Relaxed structures from a DFT study of interstitial H in a stack of amorphous Al2O3 between Mo(110) electrodes

They can include metastable forms and reference structures, such as a clean host or a free molecule. Learned potentials proposed many of the starting structures, and made any amorphous part.

A periodic cell (Al66HMo80O99), relaxed in r2SCAN:
246
Lattice="10.3305 0 0 -0.961 10.8722 0 0.2817 -0.5914 27.2371" pbc="T T T"
Mo 1.255 0.717 0.032
Mo 8.74 4.181 0.04
Mo 3.191 8.191 0.006
Mo 5.462 10.544 0.049
Mo 8.938 1.408 0.064
Mo 3.635 2.799 0.076
Mo 6.101 4.948 0.099
Mo 0.825 6.137 0.052
Mo 8.541 6.844 0.059
Mo 7.021 8.626 2.128
Mo 7.771 0.482 2.197
Mo 5.098 1.163 2.191
Mo 2.481 1.806 2.165
Mo -0.139 2.489 2.204
Mo 7.519 3.157 2.211
Mo 4.882 3.873 2.179
Mo 2.257 4.516 2.185
Mo -0.355 5.157 2.192
Mo 7.296 5.924 2.212
Mo 4.625 6.581 2.203
Mo 1.996 7.213 2.179
Mo -0.635 7.908 2.199
Mo 4.374 9.316 2.156
Mo 1.763 9.954 2.154
Mo -0.865 10.632 2.202
Mo 3.918 0.118 4.403
Mo 1.29 0.763 4.434
Mo 8.962 1.458 4.437
Mo 6.323 2.154 4.419
Mo 3.676 2.821 4.426
Mo 1.049 3.472 4.399
Mo 8.732 4.178 4.43
Mo 6.082 4.86 4.427
Mo 3.445 5.527 4.415
Mo 0.807 6.207 4.401
Mo 8.476 6.908 4.376
Mo 5.828 7.599 4.414
Mo 3.196 8.272 4.419
Mo 0.573 8.927 4.418
Mo 8.236 9.624 4.428
Mo 5.599 10.305 4.401
Mo 5.149 1.1 6.641
Mo 2.261 4.54 6.647
Mo -0.368 5.169 6.58
Mo 7.268 5.867 6.618
Mo 4.659 6.598 6.627
Mo 1.997 7.225 6.648
Mo -0.628 7.913 6.624
Mo 7.023 8.634 6.625
Mo 4.386 9.283 6.644
Mo 9.444 10.644 6.624
Mo 7.782 0.465 6.678
Mo 2.49 1.809 6.678
Mo -0.137 2.482 6.674
Mo 7.561 3.182 6.67
Mo 4.906 3.835 6.695
Mo 1.757 9.94 6.667
Mo 8.505 6.84 8.633
Mo 3.886 0.065 8.839
Mo 9.14 1.419 8.825
Mo 3.747 2.755 8.826
Mo 3.372 5.427 8.762
Mo 5.779 7.55 8.755
Mo 3.158 8.109 8.832
Mo 0.49 8.975 8.768
Mo 1.355 0.703 8.924
Mo 6.272 2.08 8.946
Mo 0.981 3.639 8.898
Mo 8.788 4.221 8.87
Mo 5.998 4.91 8.908
Mo 0.695 6.247 8.906
Mo 5.66 10.392 8.929
Mo 8.242 9.598 8.951
O 7.202 3.656 10.01
O 9.828 3.076 10.308
O 2.742 3.983 10.263
O 1.32 7.726 10.347
O 4.358 7.66 10.67
O 1.224 0.979 10.937
Al 8.273 7.77 11.034
Al 4.353 9.456 11.047
Al 4.84 1.363 11.112
O 2.923 10.626 11.062
O 5.564 4.957 11.204
Al 9.433 10.473 11.171
Al 7.569 0.641 11.298
Al 5.337 6.586 11.655
Al 6.964 3.979 11.775
O 8.046 2.298 12.038
Al 2.636 3.512 11.978
Al 0.801 8.048 12.038
O 3.463 1.99 12.053
O 6.911 7.322 12.057
Al 2.453 0.428 12.223
Al 9.649 3.336 12.182
O 8.538 4.796 12.162
O 0.419 9.739 12.208
O 8.979 -0.108 12.277
O 9.505 7.354 12.333
O 6.002 0.859 12.487
O 0.998 3.857 12.557
O 4.299 9.257 12.827
O 1.911 7.587 13.348
H 1.376 1.032 13.445
O 6.303 3.509 13.421
Al 8.984 5.972 13.396
O 4.891 6.819 13.368
O 3.292 4.259 13.46
Al 5.084 -0.065 13.709
O 3.344 -0.114 13.778
Al 7.611 2.339 13.816
Al 6.564 7.436 13.819
Al 3.595 7.955 13.755
Al 7.891 10.378 13.985
O 9.182 3.112 14.071
Al 1.602 4.56 14.24
Al 4.786 3.786 14.332
O 0.131 5.78 14.319
O 6.932 9.005 14.303
O 7.604 6.179 14.524
O 7.807 0.822 14.7
Al 1.83 -0.122 14.754
O 9.392 10.533 14.892
Al 1.107 7.152 15.085
O 4.662 2.32 15.242
O 2.365 5.854 15.345
O 4.583 10.446 15.335
O 1.128 3.304 15.355
O 5.186 5.178 15.388
O 3.846 7.988 15.532
O 1.199 9.008 15.559
Al 9.654 3.435 15.777
Al 3.926 6.243 16.013
Al 7.056 -0.005 16.144
O 2.071 1.047 16.118
O 7.902 3.859 16.241
Al 6.835 5.403 16.158
Al 3.719 1.575 16.468
Al 9.983 -0.004 16.576
Al 3.751 9.466 16.657
O 7.533 9.961 16.744
O 0.339 7.03 16.765
O 9.856 1.775 16.893
Al 1.38 2.657 17.06
O 6.788 6.931 17.072
O 6.862 1.277 17.339
O 0.169 4.141 17.329
Al 0.769 8.655 17.33
O 4.309 0.255 17.447
O 5.284 9.542 17.622
O -0.223 10.083 17.648
O 3.112 2.794 17.685
Al 6.979 3.006 17.652
O 6.025 4.452 17.712
O 4.054 6.289 17.714
Al 6.817 8.561 17.657
Al 0.426 5.725 17.949
O 2.577 8.717 17.958
Al 5.723 0.348 18.626
Al 9.536 1.956 18.69
O 8.275 3.185 18.931
Al 5.304 5.589 18.859
O 1.777 6.205 18.995
Al 3.25 7.256 18.973
O 0.847 2.361 19.132
O 9.37 0.31 19.238
O 5.542 2.169 19.243
Al 3.952 2.949 19.24
O 0.392 8.475 19.211
O 9.614 5.951 19.289
O 7.405 8.58 19.344
Al -0.558 9.981 19.475
Al 2.147 9.651 19.587
Al 8.4 4.785 19.72
O 3.98 4.619 19.813
O 4.95 7.204 19.751
O 3.713 10.318 19.889
O 1.881 -0.046 20.086
O 6.9 0.288 20.059
O 6.734 5.353 20.076
Al 0.788 7.025 20.289
Al 7.397 10.165 20.402
O 2.402 8.163 20.536
Al 1.573 1.631 20.552
Al 6.464 7.627 20.633
O 3.245 2.153 20.69
Al 6.508 1.883 20.887
O 9.033 9.857 21.186
Al 4.709 10.094 21.344
O 9.064 4.574 21.395
Al 3.23 5.056 21.387
O 8.106 2.002 21.522
O 6.263 9.188 21.462
O 5.661 3.322 21.618
O -0.342 7.479 21.637
O 1.914 6.157 21.668
Al 6.19 5.009 21.926
O 0.571 2.057 22.006
O 7.295 6.652 22.014
O 5.393 0.868 22.144
Al 9.329 2.973 22.142
O 4.615 5.87 22.128
Al 4.203 2.455 22.238
Al 9.006 6.166 22.169
Al 2.638 7.741 22.334
O 3.887 8.995 22.49
O 2.945 3.771 22.566
Al -0.46 9.082 22.596
O 1.37 -0.27 23.459
O 1.226 8.325 23.486
Al 0.674 1.329 23.691
O 8.393 8.88 23.658
O 9.255 3.489 23.828
O 6.157 4.743 23.775
Al 4.768 5.995 23.945
O 8.941 6.156 23.913
O 4.376 2.193 24.011
O 5.835 7.426 24.029
O 5.749 10.247 23.996
Al 5.485 0.724 24.053
O 9.287 0.951 24.085
O 3.317 7.152 24.057
Al 7.584 7.318 24.127
Al 4.605 8.796 24.188
Al 2.374 3.951 24.257
Al 7.479 10.281 24.251
O 1.164 5.303 24.449
O 6.707 1.973 24.721
O 1.484 2.503 24.733
Al 1.513 9.821 24.712
O 3.309 10.263 24.699
Al 5.466 3.433 24.858
O 3.895 4.677 24.91
Al 9.745 4.879 24.915
Al 1.666 7.028 24.862
Al 8.449 2.353 24.988
O 7.743 7.421 25.944
O 4.917 8.472 26.029
O 7.508 10.143 26.011
Mo 4.153 -0.371 27.092
Mo 1.284 2.8 27.055
Mo 3.758 4.983 27.121
Mo 0.869 8.375 27.144
Mo 6.563 1.691 27.173
Mo 6.093 7.034 27.199
Mo 8.598 8.931 27.224

A periodic cell (Al66HMo80O99), relaxed in r2SCAN:
246
Lattice="10.3305 0 0 -0.961 10.8722 0 0.2817 -0.5914 27.2371" pbc="T T T"
Mo 1.267 0.743 0.029
Mo 8.748 4.203 0.024
Mo 3.205 8.213 0.015
Mo 8.328 9.554 0.005
Mo 8.949 1.427 0.064
Mo 3.65 2.82 0.074
Mo 6.107 4.967 0.096
Mo 0.831 6.155 0.059
Mo 8.562 6.863 0.07
Mo 5.475 10.56 0.053
Mo 7.04 8.65 2.139
Mo 7.789 0.502 2.199
Mo 5.116 1.184 2.19
Mo 2.498 1.828 2.165
Mo -0.121 2.514 2.2
Mo 7.535 3.177 2.209
Mo 4.898 3.895 2.176
Mo 2.275 4.539 2.185
Mo -0.338 5.178 2.195
Mo 7.313 5.945 2.213
Mo 4.642 6.602 2.207
Mo 2.01 7.236 2.183
Mo -0.62 7.93 2.206
Mo 4.39 9.336 2.162
Mo 1.78 9.976 2.155
Mo -0.847 10.655 2.207
Mo 3.939 0.144 4.405
Mo 1.315 0.784 4.434
Mo 8.985 1.481 4.438
Mo 6.344 2.179 4.415
Mo 3.696 2.846 4.425
Mo 1.069 3.494 4.396
Mo 8.751 4.204 4.423
Mo 6.103 4.886 4.427
Mo 3.465 5.553 4.415
Mo 0.827 6.234 4.403
Mo 8.5 6.933 4.382
Mo 5.848 7.624 4.419
Mo 3.216 8.298 4.419
Mo 0.595 8.954 4.425
Mo 8.258 9.649 4.435
Mo 5.621 10.328 4.407
Mo 5.17 1.129 6.641
Mo -0.116 2.513 6.649
Mo 2.281 4.571 6.64
Mo -0.348 5.196 6.572
Mo 7.289 5.889 6.618
Mo 4.679 6.628 6.622
Mo -0.599 7.94 6.631
Mo 7.05 8.655 6.634
Mo 4.407 9.314 6.649
Mo -0.852 10.669 6.645
Mo 7.801 0.487 6.673
Mo 2.513 1.837 6.679
Mo 7.585 3.204 6.664
Mo 4.928 3.858 6.694
Mo 2.021 7.256 6.653
Mo 1.785 9.963 6.676
Mo 8.548 6.865 8.639
Mo 3.397 5.471 8.742
Mo 5.813 7.577 8.749
Mo 3.921 0.114 8.83
Mo 9.175 1.475 8.811
Mo 3.759 2.779 8.819
Mo 0.544 9.001 8.795
Mo 1.383 0.736 8.909
Mo 6.299 2.115 8.948
Mo 0.994 3.642 8.87
Mo 8.815 4.246 8.854
Mo 6.01 4.941 8.888
Mo 0.716 6.291 8.921
Mo 3.214 8.154 8.851
Mo 5.668 10.392 8.917
Mo 8.272 9.626 8.967
O 7.227 3.721 9.998
O 2.731 4.045 10.233
O 9.833 3.079 10.294
O 1.359 7.708 10.408
O 4.383 7.749 10.757
Al 7.845 0.547 11.038
Al 8.319 7.758 11.025
O 4.006 -0.197 11.059
O 1.184 1.047 11.069
Al 4.459 9.516 11.13
Al 9.488 10.457 11.139
Al 5 1.425 11.165
O 5.544 4.955 11.238
Al 5.38 6.604 11.621
Al 6.955 3.979 11.755
O 8.017 2.21 11.935
Al 2.631 3.479 11.883
Al 2.554 0.372 11.988
O 3.481 1.989 11.971
O 6.986 7.253 12.08
Al 0.822 8.043 12.067
Al 9.603 3.227 12.159
O 8.559 4.723 12.191
O 0.503 9.75 12.19
O 9.08 -0.113 12.312
O 9.542 7.346 12.389
O 0.992 3.698 12.563
O 5.896 1.059 12.784
O 4.087 9.406 12.928
O 4.917 6.89 13.346
O 6.322 3.523 13.41
O 3.286 4.231 13.381
Al 8.986 5.932 13.376
O 1.882 7.608 13.485
Al 7.406 2.079 13.635
Al 4.823 0.114 13.794
O 3.012 0.211 13.773
Al 6.606 7.386 13.825
Al 3.628 7.984 13.799
O 9.09 2.879 14.049
Al 7.907 10.343 13.989
Al 1.625 4.511 14.12
Al 4.787 3.759 14.271
O 0.158 5.65 14.278
O 6.964 8.957 14.304
O 7.646 6.142 14.555
O 7.774 0.703 14.732
H 1.241 2.321 14.681
O 10.433 -0.308 14.908
Al 1.895 -0.222 15.066
Al 1.178 6.936 15.062
O 4.56 2.309 15.225
O 1.112 3.13 15.189
O 5.181 5.138 15.336
O 2.384 5.66 15.354
O 4.365 10.462 15.361
O 3.827 7.886 15.569
Al 9.497 3.29 15.745
O 1.607 9.206 15.83
Al 3.935 6.158 16.03
Al 6.931 -0.117 16.117
Al 6.809 5.35 16.15
O 2.044 1.13 16.22
O 7.86 3.829 16.274
Al 9.874 -0.056 16.612
Al 3.727 1.617 16.567
Al 3.532 9.43 16.634
O 0.402 7.061 16.665
O 7.461 9.882 16.724
O 9.804 1.742 16.896
O 6.652 6.883 17.043
O 0.274 4.126 17.113
O 6.782 1.217 17.294
Al 1.337 2.611 17.252
Al 0.809 8.618 17.414
O 4.209 0.247 17.549
O 5.187 9.519 17.544
Al 6.705 8.504 17.641
O -0.247 10.023 17.59
Al 6.892 2.944 17.657
O 5.935 4.389 17.677
O 3.952 6.179 17.735
O 3.09 2.825 17.757
Al 0.332 5.707 17.876
O 2.578 8.658 18.08
Al 5.715 0.31 18.627
Al 9.443 1.88 18.712
O 8.226 3.116 18.881
Al 5.257 5.526 18.856
O 9.327 5.866 18.947
O 1.643 6.174 19.01
Al 3.199 7.166 18.999
O 0.788 2.319 19.09
O 9.358 0.218 19.162
O 5.541 2.157 19.228
O 0.289 8.381 19.185
Al 3.957 2.939 19.306
O 7.314 8.545 19.314
Al -0.565 9.918 19.45
Al 2.225 9.685 19.616
Al 8.305 4.72 19.671
O 4.906 7.157 19.735
O 3.909 4.607 19.847
O 3.774 10.305 19.941
O 1.873 -0.073 20.008
O 6.937 0.301 20.041
O 6.637 5.189 20.057
Al 0.84 7.076 20.358
Al 7.384 10.111 20.372
Al 1.553 1.593 20.536
Al 6.399 7.62 20.63
O 2.34 8.191 20.576
O 3.222 2.099 20.707
Al 6.492 1.875 20.898
O 9.032 9.836 21.152
O 9.136 4.607 21.294
O 8.112 2.094 21.435
Al 3.209 5.033 21.441
Al 4.734 10.092 21.416
O 6.266 9.178 21.463
O 5.592 3.289 21.611
O -0.375 7.457 21.612
O 1.922 6.169 21.673
Al 6.143 4.976 21.907
O 7.251 6.599 21.895
O 0.553 2.04 21.959
Al 9.346 3.017 22.107
O 4.591 5.866 22.14
Al 8.949 6.158 22.134
O 5.411 0.861 22.161
Al 4.171 2.424 22.281
Al 2.639 7.737 22.386
O 3.901 8.968 22.497
O 2.913 3.739 22.589
Al -0.457 9.073 22.599
O 1.372 -0.274 23.427
O 1.213 8.316 23.472
O 8.389 8.889 23.644
Al 0.668 1.324 23.67
O 6.153 4.72 23.745
O 9.252 3.518 23.784
O 8.895 6.158 23.877
O 9.278 0.967 24.04
O 4.376 2.175 24.037
Al 4.786 5.988 23.961
O 5.862 7.419 24.007
O 5.755 10.24 23.978
Al 5.493 0.719 24.107
O 3.324 7.155 24.075
Al 7.604 7.348 24.197
Al 4.614 8.787 24.21
Al 2.359 3.956 24.3
Al 7.483 10.299 24.253
O 1.153 5.32 24.427
O 6.728 1.979 24.695
O 1.466 2.495 24.707
Al 1.506 9.826 24.731
O 3.315 10.246 24.688
Al 5.48 3.43 24.87
O 3.902 4.675 24.902
Al 9.735 4.897 24.907
Al 1.67 7.031 24.9
Al 8.465 2.38 24.977
O 7.763 7.451 25.971
O 4.946 8.471 26.025
O 7.522 10.162 26.003
Mo 4.165 -0.356 27.103
Mo 1.287 2.817 27.067
Mo 3.762 4.999 27.123
Mo 0.882 8.399 27.143
Mo 6.574 1.71 27.172
Mo 6.1 7.046 27.217

A periodic cell (Al66HMo80O99), relaxed in r2SCAN:
246
Lattice="10.3305 0 0 -0.961 10.8722 0 0.2817 -0.5914 27.2371" pbc="T T T"
Mo 1.262 0.746 0.033
Mo 8.745 4.204 0.036
Mo 3.201 8.217 0.015
Mo 8.32 9.556 0.004
Mo 8.942 1.423 0.067
Mo 3.646 2.823 0.077
Mo 6.101 4.969 0.098
Mo 0.827 6.161 0.063
Mo 8.555 6.866 0.073
Mo 5.466 10.557 0.051
Mo 7.034 8.655 2.14
Mo 7.785 0.506 2.201
Mo 5.112 1.187 2.191
Mo 2.494 1.831 2.168
Mo -0.124 2.517 2.205
Mo 7.53 3.18 2.212
Mo 4.894 3.899 2.179
Mo 2.272 4.544 2.188
Mo -0.343 5.182 2.199
Mo 7.307 5.95 2.216
Mo 4.637 6.607 2.209
Mo 2.005 7.241 2.185
Mo -0.624 7.935 2.207
Mo 4.386 9.339 2.163
Mo 1.776 9.98 2.156
Mo -0.851 10.657 2.207
Mo 3.936 0.151 4.408
Mo 1.312 0.79 4.437
Mo 8.982 1.488 4.44
Mo 6.341 2.186 4.419
Mo 3.694 2.853 4.428
Mo 1.067 3.501 4.4
Mo 8.748 4.211 4.428
Mo 6.1 4.893 4.431
Mo 3.462 5.559 4.419
Mo 0.825 6.24 4.406
Mo 8.496 6.94 4.384
Mo 5.845 7.63 4.423
Mo 3.213 8.305 4.421
Mo 0.592 8.961 4.428
Mo 8.255 9.656 4.436
Mo 5.617 10.335 4.409
Mo 5.169 1.138 6.647
Mo 2.281 4.578 6.646
Mo -0.348 5.204 6.576
Mo 7.288 5.897 6.623
Mo 4.677 6.636 6.627
Mo -0.601 7.949 6.63
Mo 7.049 8.665 6.636
Mo -0.855 10.68 6.646
Mo 7.8 0.499 6.676
Mo 2.512 1.845 6.684
Mo -0.116 2.523 6.654
Mo 7.584 3.213 6.67
Mo 4.926 3.868 6.699
Mo 2.021 7.265 6.657
Mo 4.406 9.323 6.652
Mo 1.784 9.973 6.679
Mo 8.546 6.875 8.64
Mo 3.924 0.127 8.838
Mo 9.177 1.489 8.815
Mo 3.76 2.791 8.831
Mo 3.393 5.475 8.754
Mo 5.811 7.587 8.753
Mo 0.54 9.017 8.793
Mo 1.387 0.749 8.916
Mo 0.999 3.652 8.883
Mo 8.818 4.257 8.86
Mo 6.009 4.95 8.893
Mo 0.719 6.298 8.913
Mo 3.212 8.164 8.855
Mo 5.67 10.402 8.916
Mo 6.295 2.126 8.957
Mo 8.276 9.638 8.966
O 7.229 3.737 10.005
O 9.84 3.098 10.309
O 2.735 4.044 10.257
O 1.353 7.733 10.386
O 4.384 7.762 10.758
Al 7.838 0.582 11.034
Al 8.313 7.779 11.023
O 4.017 -0.182 11.073
O 1.196 1.056 11.084
Al 4.474 9.531 11.126
Al 9.49 10.474 11.14
Al 4.991 1.45 11.183
O 5.543 4.966 11.243
Al 5.376 6.614 11.624
Al 6.957 3.998 11.762
O 8.024 2.24 11.948
Al 2.625 3.498 11.919
Al 2.565 0.373 12.003
O 3.475 2.001 12.023
O 6.976 7.283 12.077
Al 0.825 8.047 12.052
Al 9.608 3.261 12.171
O 8.556 4.75 12.202
O 0.498 9.759 12.21
O 9.066 -0.099 12.295
O 9.534 7.369 12.38
O 0.987 3.743 12.593
O 5.913 1.073 12.79
O 4.139 9.409 12.928
O 6.32 3.546 13.423
O 3.276 4.264 13.416
Al 8.983 5.963 13.385
O 4.919 6.889 13.354
O 1.913 7.575 13.408
Al 7.411 2.109 13.642
O 3.056 0.147 13.784
Al 4.867 0.103 13.805
Al 6.599 7.41 13.82
Al 3.62 7.985 13.767
Al 7.892 10.36 13.969
O 9.1 2.912 14.064
Al 1.612 4.592 14.151
Al 4.781 3.775 14.284
O 0.145 5.716 14.296
O 6.954 8.978 14.316
O 7.628 6.16 14.555
O 7.788 0.732 14.731
H 1.317 2.361 14.694
O 10.402 -0.273 14.871
Al 1.858 -0.314 14.992
Al 1.129 7.078 15.089
O 4.567 2.3 15.209
O 1.161 3.153 15.223
O 5.166 5.16 15.353
O 2.347 5.756 15.376
O 4.425 10.459 15.377
O 3.817 7.943 15.555
O 1.283 8.946 15.637
Al 9.499 3.303 15.759
Al 3.915 6.2 16.02
Al 6.99 -0.09 16.122
O 2.053 1.039 16.169
Al 6.807 5.358 16.15
O 7.864 3.841 16.293
Al 3.721 1.574 16.523
Al 9.911 -0.051 16.588
O 0.309 6.979 16.725
Al 3.692 9.416 16.693
O 7.498 9.886 16.727
O 9.824 1.737 16.896
O 0.254 4.096 17.138
O 6.731 6.869 17.092
Al 1.333 2.576 17.231
O 6.826 1.222 17.313
Al 0.739 8.559 17.396
O 4.254 0.229 17.515
O 5.256 9.507 17.594
O -0.235 10.023 17.593
O 3.086 2.776 17.724
Al 6.898 2.954 17.683
O 5.922 4.385 17.677
O 4.013 6.254 17.72
Al 6.778 8.501 17.664
Al 0.395 5.659 17.899
O 2.547 8.678 17.994
Al 5.73 0.32 18.636
Al 9.455 1.882 18.717
Al 5.283 5.552 18.848
O 8.254 3.143 18.896
O 1.723 6.167 18.968
Al 3.216 7.197 19
O 0.802 2.309 19.088
O 9.36 0.226 19.182
O 5.554 2.158 19.217
O 9.553 5.842 19.185
O 0.295 8.382 19.186
Al 3.964 2.939 19.271
O 7.367 8.545 19.34
Al -0.568 9.916 19.459
Al 2.194 9.658 19.589
Al 8.356 4.726 19.725
O 4.93 7.172 19.744
O 3.936 4.606 19.817
O 3.753 10.29 19.911
O 1.874 -0.077 20.012
O 6.926 0.286 20.041
O 6.682 5.229 20.04
Al 0.768 6.985 20.294
Al 7.393 10.125 20.398
Al 1.564 1.591 20.54
O 2.352 8.151 20.521
Al 6.421 7.621 20.643
O 3.233 2.109 20.682
Al 6.502 1.86 20.904
O 9.041 9.834 21.165
O 8.128 2.023 21.445
O 9.071 4.564 21.378
Al 3.213 5.026 21.41
Al 4.714 10.078 21.392
O 6.263 9.181 21.465
O 5.623 3.289 21.599
O 1.902 6.138 21.637
O -0.378 7.439 21.614
Al 6.159 4.979 21.91
O 7.255 6.601 21.924
O 0.562 2.031 21.97
O 5.402 0.853 22.143
Al 9.332 2.969 22.147
O 4.593 5.853 22.123
Al 8.954 6.147 22.169
Al 4.185 2.427 22.262
Al 2.617 7.718 22.345
O 3.88 8.956 22.476
O 2.923 3.736 22.569
Al -0.455 9.053 22.601
O 1.372 -0.287 23.436
O 1.205 8.303 23.454
O 8.383 8.877 23.644
Al 0.675 1.309 23.682
O 6.146 4.716 23.745
O 9.246 3.496 23.817
Al 4.771 5.98 23.948
O 8.892 6.151 23.906
O 9.279 0.956 24.04
O 4.379 2.172 24.019
O 3.31 7.14 24.049
O 5.846 7.411 24.005
O 5.747 10.231 23.969
Al 5.488 0.711 24.096
Al 7.588 7.339 24.197
Al 4.598 8.78 24.194
Al 7.477 10.288 24.249
Al 2.358 3.95 24.277
O 1.147 5.308 24.412
O 6.722 1.968 24.696
O 1.475 2.49 24.707
Al 1.506 9.81 24.727
O 3.309 10.239 24.675
Al 5.474 3.423 24.868
O 3.893 4.667 24.898
Al 9.737 4.885 24.921
Al 1.664 7.021 24.884
Al 8.459 2.357 24.998
O 7.751 7.451 25.973
O 4.935 8.471 26.018
O 7.513 10.161 26.001
Mo 4.158 -0.354 27.105
Mo 1.284 2.821 27.072
Mo 3.756 5.001 27.124
Mo 0.879 8.399 27.137
Mo 6.566 1.71 27.174
Mo 6.092 7.048 27.217
